Relaxed structures from a DFT study of As on N's site at the threading mixed (a+c) dislocation in GaN (P63mc)

They can include metastable forms and reference structures, such as a clean host or a free molecule. Learned potentials proposed many of the starting structures, and made any amorphous part.

The defect in the dipole's cell (AsGa336N335, charge -1, net moment 1 μB), relaxed in r2SCAN:
672
Lattice="19.2073 -19.3712 2.4399 18.9034 19.3712 -3.2153 0 0 10.3674" pbc="T T T"
N 13.746 12.053 -2.037
N 21.721 9.216 -1.764
N 16.983 11.986 -1.809
N 23.352 11.997 -1.779
N 20.192 11.982 -1.726
N 15.516 14.832 -1.715
N 18.764 14.765 -1.606
N 21.947 14.763 -1.608
Ga 28.043 7.453 -1.524
Ga 13.695 10.154 -1.484
Ga 26.456 10.166 -1.374
N 20.643 17.538 -1.401
N 17.462 17.57 -1.402
Ga 15.305 7.283 -1.347
Ga 26.611 4.726 -1.156
Ga 24.913 7.43 -1.211
Ga 16.911 10.113 -1.229
Ga 23.308 10.161 -1.171
Ga 15.368 12.941 -1.224
Ga 24.95 12.918 -1.174
Ga 18.553 7.347 -1.123
Ga 21.758 7.391 -1.083
Ga 20.127 10.132 -1.124
Ga 18.597 12.896 -1.079
Ga 21.792 12.908 -1.064
Ga 23.498 4.657 -0.958
Ga 20.327 4.614 -0.918
Ga 17.181 15.694 -0.94
Ga 20.385 15.673 -0.901
Ga 28.583 2.093 -0.843
Ga 22.278 1.872 -0.661
Ga 25.429 1.933 -0.744
Ga 19.089 18.449 -0.682
Ga 35.342 0.962 -0.62
Ga 32.205 1.241 -0.639
Ga 19.123 1.826 -0.636
N 32.567 4.78 -0.398
N 7.085 4.647 -0.264
Ga 12.844 0.539 -0.123
Ga 34.166 3.774 -0.13
N 10.359 4.578 -0.09
Ga 9.882 0.844 0.043
N 8.868 7.406 -0.04
Ga 29.406 -3.529 0.121
Ga 3.576 0.922 0.07
Ga 6.737 0.916 0.055
N 10.539 10.228 0.147
N 31.334 -4.38 0.241
N 29.55 4.811 0.235
Ga 16.778 -3.799 0.307
Ga 5.449 3.701 0.278
Ga 8.657 3.669 0.349
N 12.125 7.318 0.258
N 13.734 4.397 0.436
N 27.98 7.48 0.415
Ga 7.215 6.479 0.469
N 13.747 10.15 0.482
Ga 11.929 3.576 0.578
N 15.338 7.265 0.623
N 26.411 10.189 0.57
N 12.201 -4.771 0.725
Ga 31.183 4.079 0.683
Ga 10.43 6.418 0.667
N 24.888 7.428 0.734
N 16.934 10.112 0.735
N 15.414 12.96 0.741
Ga 15.394 -6.589 0.826
Ga 31.304 -6.266 0.844
N 26.58 4.709 0.784
N 18.569 7.326 0.839
N 20.126 10.134 0.832
N 23.285 10.172 0.778
N 24.907 12.951 0.774
N 10.647 -7.435 0.881
N 17.119 4.497 0.932
Ga 29.607 6.611 0.863
N 21.757 7.38 0.87
Ga 12.093 9.207 0.918
N 18.602 12.915 0.879
N 21.769 12.931 0.889
N 33.47 -1.663 1.023
N 20.348 4.583 1.041
N 23.501 4.639 0.991
N 17.198 15.73 1.012
N 28.622 2.034 1.106
Ga 13.678 6.286 1.053
Ga 28.023 9.278 1.052
N 20.364 15.709 1.051
N 7.559 -7.384 1.238
Ga 13.843 -4.059 1.183
N 25.441 1.915 1.211
Ga 15.298 9.155 1.236
Ga 13.743 12.023 1.176
Ga 12.278 -6.584 1.331
N 9.231 -4.665 1.271
Ga 33.118 -3.551 1.331
N 30.273 -0.485 1.35
N 35.36 1.02 1.34
N 32.236 1.344 1.3
N 15.992 1.642 1.348
N 19.144 1.782 1.322
N 22.298 1.845 1.295
Ga 26.5 6.546 1.295
Ga 24.884 9.255 1.34
N 19.06 18.495 1.271
Ga 28.185 3.859 1.366
Ga 16.959 6.39 1.422
Ga 18.524 9.193 1.433
Ga 16.966 11.972 1.413
Ga 10.697 -9.24 1.492
N 6.174 -4.605 1.509
N 27.24 -0.755 1.49
Ga 23.367 6.49 1.51
Ga 21.725 9.227 1.466
Ga 20.18 11.975 1.502
Ga 23.355 11.994 1.455
Ga 15.526 14.798 1.513
N 11.199 -1.985 1.566
N 21.038 -0.958 1.632
N 24.173 -0.903 1.572
Ga 15.576 3.517 1.58
Ga 25.115 3.761 1.648
Ga 20.19 6.45 1.553
Ga 18.75 14.746 1.613
Ga 21.932 14.749 1.621
N 8.062 -1.847 1.694
N 14.748 -1.366 1.699
N 17.875 -1.054 1.709
Ga 18.795 3.652 1.738
Ga 9.171 -6.503 1.782
N 4.906 -1.828 1.779
Ga 35.132 -0.867 1.773
N 12.823 0.569 1.807
Ga 21.981 3.706 1.75
N 34.142 3.866 1.804
Ga 17.445 17.532 1.822
Ga 20.618 17.515 1.825
Ga 10.834 -3.822 1.852
N 22.957 -3.704 1.899
N 26.071 -3.645 1.875
Ga 32.082 -0.59 1.868
Ga 27.096 1.101 1.919
N 19.834 -3.748 1.998
N 29.103 -3.385 1.969
N 3.601 0.945 2.024
N 6.761 0.943 2.009
N 9.895 0.884 1.994
Ga 23.932 0.968 1.998
Ga 30.346 1.486 1.969
N 23.073 -14.724 2.135
N 24.798 -6.46 2.146
Ga 7.776 -3.706 2.144
Ga 17.648 0.834 2.094
Ga 20.779 0.916 2.054
Ga 33.848 2.007 2.116
N 19.902 -14.724 2.197
N 21.607 -6.491 2.17
N 16.751 -3.882 2.243
Ga 28.902 -1.525 2.16
Ga 14.644 0.579 2.248
N 5.474 3.723 2.235
N 21.629 -11.983 2.272
N 24.829 -11.968 2.262
N 23.264 -9.23 2.255
N 26.485 -9.199 2.327
N 28.046 -6.408 2.289
Ga 4.647 -3.688 2.274
Ga 22.667 -1.832 2.339
Ga 25.808 -1.763 2.289
N 8.686 3.701 2.311
N 16.784 -14.661 2.382
N 18.474 -11.973 2.429
N 20.088 -9.252 2.352
N 18.463 -6.542 2.36
Ga 19.523 -1.882 2.418
Ga 12.871 -1.398 2.406
Ga 9.706 -1.001 2.394
N 7.237 6.494 2.429
Ga 19.616 -18.453 2.544
Ga 16.374 -2.036 2.525
Ga 3.355 -0.921 2.511
Ga 6.526 -0.927 2.466
N 11.958 3.596 2.534
N 31.062 3.785 2.498
N 16.935 -9.261 2.612
Ga 24.574 -4.581 2.618
Ga 27.717 -4.501 2.602
N 10.463 6.428 2.633
Ga 21.479 -15.684 2.735
N 15.335 -11.939 2.743
Ga 21.445 -4.625 2.663
Ga 11.559 1.701 2.725
Ga 2.048 1.846 2.749
Ga 8.385 1.822 2.74
Ga 5.216 1.854 2.727
Ga 18.337 -15.682 2.842
Ga 23.227 -7.374 2.826
N 15.336 -6.562 2.765
N 31.415 -6.286 2.829
Ga 18.365 -4.688 2.844
N 29.545 6.554 2.8
Ga 20.062 -12.923 2.943
Ga 23.224 -12.906 2.86
Ga 21.694 -10.156 2.934
Ga 24.875 -10.122 2.915
Ga 20.079 -7.415 2.938
Ga 26.441 -7.322 2.891
Ga 32.674 4.684 2.851
N 12.127 9.178 2.89
N 13.788 -9.24 3.004
N 13.722 -3.778 3.001
Ga 7.102 4.621 2.957
N 13.739 6.284 3.031
N 27.974 9.251 2.992
Ga 18.549 -10.168 3.113
Ga 28.095 -10.094 3.059
Ga 10.359 4.533 3.121
N 13.839 11.908 3.137
Ga 16.938 -12.893 3.173
N 12.206 -11.892 3.185
Ga 16.963 -7.445 3.227
Ga 29.722 -7.229 3.193
N 26.446 6.503 3.238
Ga 8.855 7.392 3.175
N 15.358 9.111 3.205
N 12.216 -6.526 3.271
Ga 15.309 -4.725 3.323
N 33.227 -3.507 3.279
N 28.088 3.769 3.304
N 24.86 9.239 3.285
Ga 10.505 10.213 3.348
Ga 15.413 -10.149 3.44
N 10.641 -9.204 3.433
N 16.996 6.357 3.387
N 18.552 9.179 3.393
N 21.726 9.214 3.419
N 17.016 11.964 3.376
N 23.359 11.995 3.404
N 15.535 3.514 3.526
Ga 29.694 4.757 3.48
N 20.187 6.422 3.509
N 23.338 6.458 3.46
Ga 12.08 7.29 3.466
N 20.207 11.975 3.457
N 15.714 14.815 3.472
Ga 13.831 -12.809 3.581
N 25.053 3.708 3.594
N 18.83 14.757 3.571
N 21.971 14.761 3.573
Ga 13.839 -7.448 3.665
N 9.111 -6.461 3.724
N 35.119 -0.817 3.728
N 18.764 3.615 3.697
N 21.936 3.662 3.704
Ga 13.764 4.412 3.669
Ga 28.043 7.456 3.66
Ga 13.733 10.077 3.704
Ga 31.623 -4.505 3.812
N 10.738 -3.738 3.787
N 32.078 -0.572 3.807
Ga 15.319 7.257 3.838
Ga 26.458 10.167 3.81
N 20.656 17.539 3.783
N 17.487 17.572 3.784
Ga 12.268 -10.108 3.86
N 27.042 1.04 3.879
N 30.292 1.401 3.908
Ga 15.4 12.929 3.934
Ga 12.351 -4.727 3.971
N 17.602 0.789 4.043
N 20.728 0.864 4.007
N 23.874 0.915 3.955
Ga 26.611 4.73 4.026
Ga 24.913 7.431 3.973
Ga 16.923 10.098 3.954
Ga 23.31 10.161 4.012
Ga 24.954 12.918 4.009
Ga 10.713 -7.416 4.125
N 7.712 -3.656 4.089
N 28.873 -1.557 4.098
N 33.853 2.09 4.064
Ga 17.085 4.543 4.148
Ga 18.558 7.34 4.061
Ga 21.76 7.39 4.101
Ga 20.133 10.128 4.059
Ga 18.615 12.893 4.1
Ga 21.8 12.908 4.119
N 4.602 -3.647 4.224
N 25.769 -1.82 4.248
N 14.607 0.548 4.18
Ga 23.497 4.659 4.226
Ga 17.272 15.69 4.25
N 22.618 -1.886 4.294
Ga 33.466 -1.739 4.258
N 12.818 -1.326 4.342
Ga 28.579 2.111 4.339
Ga 20.328 4.612 4.266
Ga 20.418 15.673 4.282
N 19.473 -1.939 4.373
N 6.473 -0.879 4.422
N 9.649 -0.949 4.353
Ga 25.42 1.946 4.443
N 19.637 -18.422 4.5
Ga 7.585 -7.384 4.48
Ga 9.261 -4.691 4.516
N 16.371 -2.117 4.474
N 3.312 -0.878 4.465
Ga 32.209 1.263 4.55
Ga 19.123 1.824 4.548
Ga 22.275 1.874 4.524
Ga 19.102 18.454 4.5
N 21.399 -4.668 4.613
N 24.569 -4.616 4.576
N 27.764 -4.528 4.572
Ga 29.369 -3.404 4.568
Ga 30.285 -0.457 4.62
Ga 35.343 0.967 4.564
Ga 15.974 1.716 4.571
N 21.497 -15.661 4.688
Ga 6.169 -4.62 4.745
Ga 27.267 -0.735 4.746
N 11.498 1.785 4.682
N 2.005 1.889 4.702
N 5.175 1.894 4.682
N 8.348 1.869 4.696
N 18.345 -15.647 4.791
N 23.234 -12.89 4.814
N 23.207 -7.39 4.781
N 18.288 -4.746 4.787
Ga 11.147 -2.073 4.801
Ga 24.168 -0.873 4.805
N 32.571 4.784 4.789
N 20.056 -12.905 4.892
N 21.68 -10.154 4.885
N 24.882 -10.118 4.872
N 20.033 -7.435 4.885
N 26.457 -7.328 4.854
Ga 8.032 -1.881 4.921
Ga 14.723 -1.284 4.938
Ga 17.861 -0.993 4.933
Ga 21.024 -0.921 4.861
N 7.084 4.643 4.919
N 28.12 -10.102 5.025
Ga 4.879 -1.85 5.007
N 16.911 -12.865 5.114
N 18.515 -10.167 5.057
Ga 22.96 -3.671 5.133
Ga 26.14 -3.612 5.119
Ga 12.844 0.538 5.061
Ga 34.168 3.777 5.057
N 10.36 4.573 5.093
N 8.866 7.394 5.143
N 16.894 -7.475 5.169
N 29.769 -7.259 5.175
Ga 19.832 -3.709 5.233
Ga 9.882 0.843 5.227
Ga 6.737 0.915 5.238
Ga 18.094 -17.513 5.254
N 15.19 -4.816 5.259
Ga 3.575 0.922 5.253
N 10.535 10.195 5.323
Ga 19.952 -14.76 5.432
Ga 23.107 -14.75 5.363
N 15.358 -10.162 5.381
Ga 21.613 -6.463 5.4
Ga 24.795 -6.426 5.365
N 29.548 4.814 5.418
N 12.127 7.307 5.442
N 13.766 -12.84 5.521
Ga 21.66 -11.993 5.505
Ga 24.84 -11.972 5.486
Ga 23.274 -9.214 5.484
Ga 26.481 -9.176 5.545
Ga 28.053 -6.323 5.517
Ga 16.777 -3.799 5.491
Ga 5.448 3.699 5.461
Ga 8.657 3.667 5.532
Ga 16.856 -14.714 5.622
Ga 20.117 -9.242 5.588
N 13.765 -7.481 5.605
Ga 18.488 -6.513 5.6
N 32.136 -4.762 5.582
N 13.737 4.391 5.621
N 27.98 7.48 5.6
Ga 18.526 -11.992 5.668
Ga 7.213 6.473 5.652
N 13.761 10.112 5.679
N 12.206 -10.134 5.799
Ga 11.93 3.573 5.762
N 15.345 7.252 5.81
N 26.411 10.189 5.754
Ga 16.984 -9.271 5.853
N 12.203 -4.771 5.908
Ga 31.182 4.083 5.861
Ga 10.43 6.412 5.851
N 24.888 7.428 5.918
N 16.939 10.102 5.92
N 15.418 12.939 5.912
Ga 15.403 -11.976 5.985
Ga 15.396 -6.589 6.01
N 26.578 4.709 5.968
Ga 29.607 6.613 6.047
N 18.572 7.321 6.024
N 20.129 10.131 6.016
N 23.286 10.171 5.962
N 24.907 12.951 5.958
N 10.648 -7.435 6.064
Ga 31.45 -6.422 6.094
N 17.122 4.493 6.118
N 21.759 7.378 6.054
Ga 12.092 9.193 6.102
N 18.605 12.912 6.061
N 21.771 12.931 6.072
Ga 13.846 -9.271 6.247
N 33.497 -1.692 6.222
N 20.35 4.58 6.225
N 23.504 4.634 6.176
Ga 13.68 6.281 6.237
Ga 28.023 9.279 6.236
N 17.219 15.724 6.212
N 20.371 15.708 6.238
N 28.625 2.041 6.287
Ga 12.276 -11.932 6.428
N 7.562 -7.384 6.422
Ga 13.843 -4.058 6.367
N 25.453 1.902 6.4
Ga 15.305 9.14 6.426
Ga 13.759 11.983 6.362
Ga 12.28 -6.583 6.515
N 9.234 -4.664 6.455
Ga 33.321 -3.619 6.545
N 30.271 -0.411 6.539
N 35.373 1.019 6.522
N 32.26 1.345 6.486
N 15.993 1.641 6.532
N 19.148 1.78 6.506
N 22.304 1.84 6.48
Ga 26.5 6.545 6.479
Ga 24.885 9.255 6.524
N 19.065 18.495 6.455
Ga 28.181 3.859 6.552
Ga 16.962 6.385 6.608
Ga 18.528 9.189 6.617
Ga 16.97 11.964 6.589
Ga 23.355 11.994 6.639
Ga 10.698 -9.238 6.676
N 6.182 -4.605 6.691
N 27.293 -0.793 6.692
Ga 20.193 6.447 6.737
Ga 23.369 6.487 6.694
Ga 21.727 9.225 6.65
Ga 20.182 11.972 6.684
Ga 15.564 14.773 6.687
N 11.2 -1.984 6.75
N 21.047 -0.961 6.817
N 24.196 -0.914 6.759
Ga 15.575 3.516 6.763
Ga 25.119 3.753 6.834
Ga 18.764 14.739 6.803
Ga 21.936 14.747 6.807
N 8.065 -1.846 6.878
N 14.75 -1.366 6.883
N 17.879 -1.055 6.894
Ga 18.797 3.65 6.923
Ga 21.984 3.702 6.934
Ga 9.173 -6.503 6.965
Ga 10.836 -3.822 7.036
As 29.829 -3.702 7.019
N 4.912 -1.828 6.962
Ga 35.149 -0.87 6.951
Ga 32.088 -0.604 7.033
N 12.824 0.571 6.991
N 34.146 3.864 6.991
Ga 17.451 17.533 7.007
Ga 20.621 17.516 7.01
N 22.98 -3.707 7.087
N 26.158 -3.675 7.086
Ga 27.119 1.085 7.105
N 18.055 -17.459 7.207
N 19.843 -3.748 7.182
N 3.605 0.947 7.208
N 6.763 0.944 7.193
N 9.897 0.885 7.178
Ga 20.783 0.913 7.238
Ga 23.942 0.96 7.184
Ga 30.368 1.517 7.163
N 23.072 -14.726 7.318
N 24.795 -6.47 7.324
Ga 7.781 -3.705 7.328
Ga 17.65 0.833 7.278
Ga 33.863 2.003 7.303
N 19.902 -14.724 7.381
N 24.825 -11.977 7.443
N 23.262 -9.232 7.439
N 21.607 -6.491 7.352
N 16.755 -3.882 7.427
Ga 28.974 -1.535 7.384
Ga 14.645 0.579 7.432
N 5.474 3.724 7.419
N 21.628 -11.984 7.455
N 20.088 -9.251 7.535
N 26.477 -9.226 7.505
N 18.464 -6.541 7.543
N 28.023 -6.466 7.49
Ga 4.66 -3.688 7.458
Ga 22.681 -1.835 7.525
Ga 25.838 -1.785 7.478
N 8.688 3.703 7.495
N 16.785 -14.66 7.565
N 18.474 -11.972 7.613
Ga 19.529 -1.882 7.602
Ga 12.872 -1.397 7.59
Ga 9.708 -1 7.578
N 7.235 6.493 7.613
Ga 19.615 -18.453 7.727
Ga 16.376 -2.036 7.708
Ga 3.363 -0.919 7.695
Ga 6.53 -0.926 7.65
N 11.959 3.599 7.718
N 31.057 3.768 7.676
N 16.935 -9.259 7.795
Ga 21.458 -4.625 7.846
Ga 24.609 -4.589 7.794
N 10.464 6.433 7.818
Ga 21.478 -15.686 7.918
N 15.336 -11.938 7.927
N 15.336 -6.561 7.948
Ga 27.802 -4.557 7.911
Ga 11.56 1.703 7.909
Ga 2.052 1.848 7.933
Ga 8.387 1.823 7.924
Ga 5.218 1.855 7.911
Ga 18.338 -15.682 8.025
Ga 23.222 -12.91 8.043
Ga 23.223 -7.375 8.009
Ga 18.37 -4.687 8.027
Ga 32.671 4.675 8.033
N 29.544 6.548 7.984
Ga 20.061 -12.923 8.127
Ga 21.692 -10.157 8.118
Ga 24.867 -10.134 8.097
Ga 20.079 -7.414 8.121
Ga 26.418 -7.356 8.065
N 31.428 -6.42 8.053
Ga 7.102 4.62 8.141
N 12.12 9.198 8.075
Ga 28.089 -10.111 8.24
N 13.788 -9.239 8.187
N 13.723 -3.777 8.185
N 13.736 6.295 8.215
N 27.973 9.249 8.176
Ga 18.549 -10.168 8.296
Ga 10.36 4.537 8.306
Ga 16.938 -12.891 8.357
N 12.207 -11.891 8.369
Ga 16.963 -7.444 8.41
Ga 29.699 -7.282 8.376
N 26.446 6.5 8.422
Ga 8.853 7.39 8.36
N 15.326 9.158 8.395
N 12.216 -6.525 8.454
Ga 15.31 -4.724 8.507
N 33.28 -3.555 8.504
N 28.087 3.758 8.492
N 24.857 9.239 8.469
Ga 10.495 10.212 8.54
Ga 15.413 -10.148 8.624
N 10.641 -9.203 8.617
N 16.985 6.373 8.572
N 23.336 6.457 8.643
N 18.54 9.189 8.578
Ga 31.591 -4.52 8.69
N 15.533 3.519 8.708
Ga 29.692 4.75 8.665
N 20.183 6.426 8.693
Ga 12.082 7.303 8.651
Ga 13.831 -12.806 8.766
Ga 13.84 -7.447 8.849
N 25.055 3.7 8.779
N 9.112 -6.46 8.908
N 35.126 -0.822 8.907
N 18.76 3.62 8.881
N 21.935 3.661 8.888
Ga 13.764 4.42 8.853
Ga 12.269 -10.107 9.044
N 10.738 -3.737 8.971
N 32.086 -0.593 8.972
N 23.878 0.909 9.139
N 27.055 1.011 9.06
N 30.291 1.371 9.101
Ga 12.351 -4.727 9.155
N 17.602 0.79 9.227
N 20.729 0.864 9.191
Ga 10.713 -7.416 9.309
N 7.713 -3.655 9.273
N 33.848 2.082 9.252
Ga 17.08 4.551 9.33
N 4.605 -3.647 9.409
N 25.778 -1.836 9.428
Ga 33.478 -1.751 9.428
N 28.917 -1.708 9.368
N 14.607 0.549 9.364
N 22.623 -1.888 9.478
N 12.818 -1.325 9.525
N 9.649 -0.948 9.537
N 19.474 -1.939 9.556
N 3.314 -0.877 9.649
N 6.473 -0.879 9.606
N 19.645 -18.419 9.683
Ga 7.585 -7.384 9.664
Ga 9.262 -4.69 9.7
N 24.579 -4.627 9.749
N 16.372 -2.116 9.658
N 21.403 -4.669 9.796
Ga 30.296 -0.512 9.792
Ga 15.973 1.719 9.754
N 21.498 -15.66 9.872
Ga 6.17 -4.621 9.929
N 27.833 -4.569 9.87
Ga 27.3 -0.775 9.924
N 11.498 1.786 9.866
N 2.006 1.89 9.887
N 5.176 1.896 9.866
N 8.348 1.871 9.88
N 18.346 -15.646 9.975
N 23.232 -12.892 9.998
N 23.199 -7.393 9.965
N 26.423 -7.356 10.032
N 18.289 -4.746 9.971
Ga 11.147 -2.072 9.984
Ga 21.027 -0.922 10.044
Ga 24.177 -0.878 9.987
N 20.055 -12.905 10.076
N 21.676 -10.155 10.069
N 24.874 -10.127 10.056
N 20.03 -7.436 10.068
Ga 8.033 -1.88 10.105
Ga 14.724 -1.283 10.121
Ga 17.861 -0.993 10.116
N 18.513 -10.167 10.241
N 28.112 -10.106 10.209
Ga 4.88 -1.85 10.191
N 16.91 -12.865 10.298
Ga 22.967 -3.675 10.313
Ga 26.142 -3.619 10.301
Ga 18.101 -17.513 10.438
N 16.892 -7.476 10.353
N 29.723 -7.28 10.352
N 15.19 -4.816 10.443
Ga 19.834 -3.71 10.415
Ga 23.107 -14.751 10.548
Ga 19.953 -14.76 10.615
N 15.356 -10.165 10.565
Ga 21.608 -6.463 10.585
Ga 24.784 -6.43 10.553
N 13.763 -12.847 10.705
Ga 21.659 -11.993 10.689
Ga 24.837 -11.977 10.671
Ga 23.269 -9.217 10.668
Ga 26.468 -9.192 10.732
Ga 28.009 -6.394 10.696
Ga 16.858 -14.713 10.806
Ga 20.114 -9.242 10.772
N 13.763 -7.482 10.789
Ga 18.486 -6.513 10.784
Ga 18.525 -11.992 10.852
N 12.205 -10.136 10.983
Ga 16.982 -9.272 11.037
Ga 15.4 -11.979 11.169
Ga 13.845 -9.273 11.431
Ga 12.275 -11.935 11.612
N 18.054 -17.461 12.392
